Relaxed structures: Pm-3m YPt3(100) on I4/mmm Bi2O2Se(101)

3 cells of YPt3(100) on 2 of Bi2O2Se(101), with [010] along [010]; the film is strained by +4.6% and −5.0% in the plane and +0.9% along its normal. The learned potential PET-MAD placed the film on the substrate, for up to three pairs of terminations. DFT then relaxed up to 6 Å on each side of the interface, with the rest of the substrate held and the rest of the film rigid, and the same atoms of each slab alone.

The strained slab of Pm-3m YPt3(100) alone (27 Pt and 9 Y atoms), relaxed in r2SCAN+rVV10:
36
Lattice="3.8845 0 0 0 12.8263 0 0 0 24" pbc="T T F"
Pt 3.876 3.719 6.797
Pt 3.876 7.995 6.797
Pt 3.876 12.271 6.797
Pt 1.934 1.583 6.861
Pt 1.934 5.857 6.86
Pt 1.934 10.134 6.86
Pt 3.876 1.583 8.824
Y 1.934 3.72 8.78
Pt 3.876 5.858 8.824
Y 1.934 7.996 8.78
Pt 3.876 10.133 8.824
Y 1.934 12.271 8.78
Pt 1.934 1.584 10.848
Pt 1.934 5.859 10.848
Pt 1.934 10.134 10.848
Pt 3.876 3.722 10.877
Pt 3.876 7.997 10.876
Pt 3.876 12.273 10.877
Pt 3.877 1.586 12.889
Y 1.934 3.721 12.916
Pt 3.877 5.861 12.889
Y 1.934 7.997 12.916
Pt 3.877 10.137 12.889
Y 1.934 12.272 12.916
Pt 1.935 1.583 14.964
Pt 3.876 3.722 15.017
Pt 1.935 5.859 14.964
Pt 3.876 7.998 15.017
Pt 1.935 10.134 14.964
Pt 3.876 12.273 15.017
Pt 3.875 1.582 16.893
Pt 3.875 5.858 16.893
Pt 3.875 10.133 16.893
Y 1.933 3.72 17.208
Y 1.933 7.995 17.208
Y 1.933 12.271 17.208

The interface (24 Bi, 24 O, 27 Pt, 12 Se and 9 Y atoms), relaxed in r2SCAN+rVV10:
96
Lattice="3.8845 0 0 0 12.8263 0 0 0 48" pbc="T T F"
Bi 3.869 1.358 7.141
Bi 1.927 7.771 7.141
O 1.941 2.593 7.317
O 3.883 9.007 7.317
Se 0.006 5.836 8.241
Se 1.948 12.25 8.241
O 3.884 2.232 9.12
O 1.942 8.645 9.12
Bi 1.94 3.426 9.329
Bi 3.882 9.839 9.329
Bi 3.884 0.46 10.715
Bi 1.941 6.873 10.715
O 1.942 1.754 11
O 0 8.167 11
Se 0 4.706 11.921
Se 1.942 11.119 11.921
O 0 1.205 12.846
O 1.942 7.618 12.846
Bi 1.942 2.407 13.228
Bi 0 8.82 13.228
Bi 1.942 5.828 14.315
Bi 0 12.241 14.315
O 1.942 0.617 14.697
O 0 7.03 14.697
Se 0 3.529 15.623
Se 1.942 9.942 15.623
O 0 0.029 16.548
O 1.942 6.442 16.548
Bi 1.942 1.231 16.93
Bi 0 7.644 16.93
Bi 1.942 4.652 18.017
Bi 0 11.065 18.017
O 0 5.854 18.399
O 1.942 12.267 18.399
Se 0 2.353 19.325
Se 1.942 8.766 19.325
O 1.942 5.265 20.25
O 0 11.678 20.25
Bi 1.942 0.054 20.632
Bi 0 6.467 20.632
Bi 1.942 3.475 21.719
Bi 0 9.888 21.719
O 0 4.677 22.101
O 1.942 11.09 22.101
Se 0.008 1.122 22.948
Se 1.937 7.608 22.958
O 1.914 4.318 23.832
O 0.037 10.55 24.057
Bi 3.863 5.457 24.161
Bi 1.979 11.698 24.232
Bi 1.882 2.597 25.331
O 3.832 3.613 25.352
O 2.019 10.116 25.893
Bi 0.073 9.163 26.235
O 1.787 3.872 27.073
Se 0.178 1.307 27.601
O 0.132 10.357 28.029
Bi 2.235 12.069 28.033
Bi 3.532 4.301 28.107
Se 2.221 7.172 28.498
Y 0.376 10.153 30.227
Y 0.42 1.565 30.413
Y 0.469 6.007 30.565
Pt 2.422 3.786 30.681
Pt 2.372 8.14 30.737
Pt 2.345 12.256 30.697
Pt 2.375 1.601 32.559
Pt 0.471 3.737 32.615
Pt 2.359 10.165 32.571
Pt 0.412 12.3 32.646
Pt 2.394 5.899 32.662
Pt 0.433 8.052 32.691
Y 0.435 1.587 34.661
Pt 2.384 3.717 34.686
Y 0.442 5.862 34.702
Pt 2.377 8.005 34.725
Y 0.427 10.158 34.675
Pt 2.369 12.271 34.704
Pt 2.376 1.595 36.731
Pt 0.434 3.734 36.733
Pt 2.376 5.87 36.731
Pt 0.434 8.01 36.733
Pt 2.376 10.146 36.731
Pt 0.434 12.285 36.733
Y 0.434 1.598 38.814
Pt 2.376 3.736 38.766
Y 0.434 5.873 38.814
Pt 2.376 8.012 38.766
Y 0.434 10.149 38.814
Pt 2.376 12.287 38.766
Pt 2.376 1.595 40.798
Pt 0.431 3.735 40.754
Pt 2.376 5.871 40.798
Pt 0.431 8.011 40.754
Pt 2.376 10.146 40.798
Pt 0.431 12.286 40.754

The strained slab of Pm-3m YPt3(100) alone (27 Pt and 9 Y atoms), relaxed in r2SCAN+rVV10:
36
Lattice="3.8845 0 0 0 12.8263 0 0 0 24" pbc="T T F"
Y 0.502 1.593 6.894
Y 0.502 5.869 6.893
Y 0.502 10.144 6.893
Pt 2.445 3.731 7.131
Pt 2.445 8.006 7.131
Pt 2.445 12.281 7.131
Pt 2.445 1.593 9.024
Pt 2.445 5.868 9.024
Pt 2.445 10.144 9.024
Pt 0.502 3.731 9.061
Pt 0.502 8.006 9.061
Pt 0.502 12.282 9.061
Y 0.502 1.593 11.092
Pt 2.445 3.73 11.11
Y 0.502 5.869 11.092
Pt 2.445 8.006 11.11
Y 0.502 10.144 11.092
Pt 2.445 12.281 11.11
Pt 2.444 1.592 13.141
Pt 0.503 3.731 13.143
Pt 2.444 5.867 13.141
Pt 0.503 8.007 13.143
Pt 2.444 10.142 13.141
Pt 0.503 12.282 13.143
Y 0.503 1.595 15.223
Pt 2.444 3.733 15.175
Y 0.503 5.87 15.223
Pt 2.444 8.009 15.175
Y 0.503 10.146 15.223
Pt 2.444 12.284 15.175
Pt 2.445 1.592 17.207
Pt 0.5 3.732 17.164
Pt 2.445 5.868 17.207
Pt 0.5 8.007 17.164
Pt 2.445 10.143 17.207
Pt 0.5 12.283 17.164
